Relaxed crystal structures

Rb3VO(CO3)(O2)2 (Cm), relaxed in r2SCAN:
{"group": "Cm", "cell": {"a": 9.116, "b": 9.634, "c": 5.843, "beta": 122.9}, "sites": [["Rb", "2a", 0, 0, 0], ["Rb", "4b", 0.0328, 0.2819, 0.5473], ["V", "2a", 0.4025, 0, 0.9115], ["C", "2a", 0.7347, 0, 0.2521], ["O", "2a", 0.2983, 0, 0.5811], ["O", "2a", 0.6386, 0, 0.3512], ["O", "2a", 0.6467, 0, 0.9828], ["O", "2a", 0.8987, 0, 0.3939], ["O", "4b", 0.2924, 0.1333, -0.0013], ["O", "4b", 0.425, 0.199, 0.9722]]}

Rb3VO4 (I-42m), relaxed in r2SCAN:
{"group": "I-42m", "cell": {"a": 6.795, "c": 7.283}, "sites": [["V", "2a", 0, 0, 0], ["Rb", "2b", 0, 0, 0.5], ["Rb", "4d", 0, 0.5, 0.25], ["O", "8i", 0.1465, 0.1465, 0.1356]]}

Rb4V2O7 (C2/m), relaxed in r2SCAN:
{"group": "C2/m", "cell": {"a": 13.262, "b": 5.977, "c": 8.127, "beta": 126.63}, "sites": [["O", "2a", 0, 0, 0], ["V", "4i", -0.0003, 0, 0.2238], ["O", "4i", 0.1494, 0, 0.4373], ["O", "8j", -0.0763, 0.2292, 0.2179], ["Rb", "4i", 0.299, 0, -0.127], ["Rb", "4i", 0.3634, 0, 0.4569]]}

Rb3VO4 (Pmn21), relaxed in r2SCAN:
{"group": "Pmn2_1", "cell": {"a": 8.519, "b": 6.164, "c": 6.49}, "sites": [["V", "2a", 0, 0.2568, 0], ["Rb", "2a", 0, 0.7368, 0.457], ["Rb", "4b", 0.2623, 0.2283, 0.4558], ["O", "2a", 0, 0.5045, 0.1184], ["O", "2a", 0, 0.0571, 0.1837], ["O", "4b", 0.1674, 0.2318, -0.146]]}

Rb3VO4 (I-43m), relaxed in r2SCAN:
{"group": "I-43m", "cell": {"a": 6.871}, "sites": [["V", "2a", 0, 0, 0], ["Rb", "6b", 0, 0.5, 0.5], ["O", "8c", 0.1447, 0.1447, 0.1447]]}

Rb3VO4 (P-421c), relaxed in r2SCAN:
{"group": "P-42_1c", "cell": {"a": 6.701, "c": 7.165}, "sites": [["V", "2a", 0, 0, 0], ["Rb", "2b", 0, 0, 0.5], ["Rb", "4d", 0, 0.5, 0.1424], ["O", "8e", 0.1768, 0.1145, 0.1373]]}

Rb3VO4 (P21), relaxed in r2SCAN:
{"group": "P2_1", "cell": {"a": 6.828, "b": 6.602, "c": 7.175, "beta": 94.33}, "sites": [["Rb", "2a", 0.1638, 0, 0.2506], ["Rb", "2a", 0.2806, 0.4935, 0.1156], ["Rb", "2a", 0.2996, 0.4986, 0.6108], ["V", "2a", 0.2162, 0.9957, 0.7528], ["O", "2a", 0.0324, 0.8642, 0.6286], ["O", "2a", 0.118, 0.1974, 0.8656], ["O", "2a", 0.335, 0.8375, 0.9138], ["O", "2a", 0.3853, 0.0806, 0.604]]}

Rb3VO4 (Cc), relaxed in r2SCAN:
{"group": "Cc", "cell": {"a": 9.408, "b": 9.542, "c": 7.178, "beta": 86.71}, "sites": [["V", "4a", 0, 0.2674, 0], ["Rb", "4a", -0.0073, 0.2922, 0.5006], ["Rb", "4a", 0.2681, 0.4987, 0.1407], ["Rb", "4a", 0.2286, -0.0085, 0.8605], ["O", "4a", 0.1427, 0.224, 0.1285], ["O", "4a", -0.1495, 0.2894, 0.1451], ["O", "4a", -0.0307, 0.1333, -0.1528], ["O", "4a", 0.0347, 0.4206, -0.1209]]}
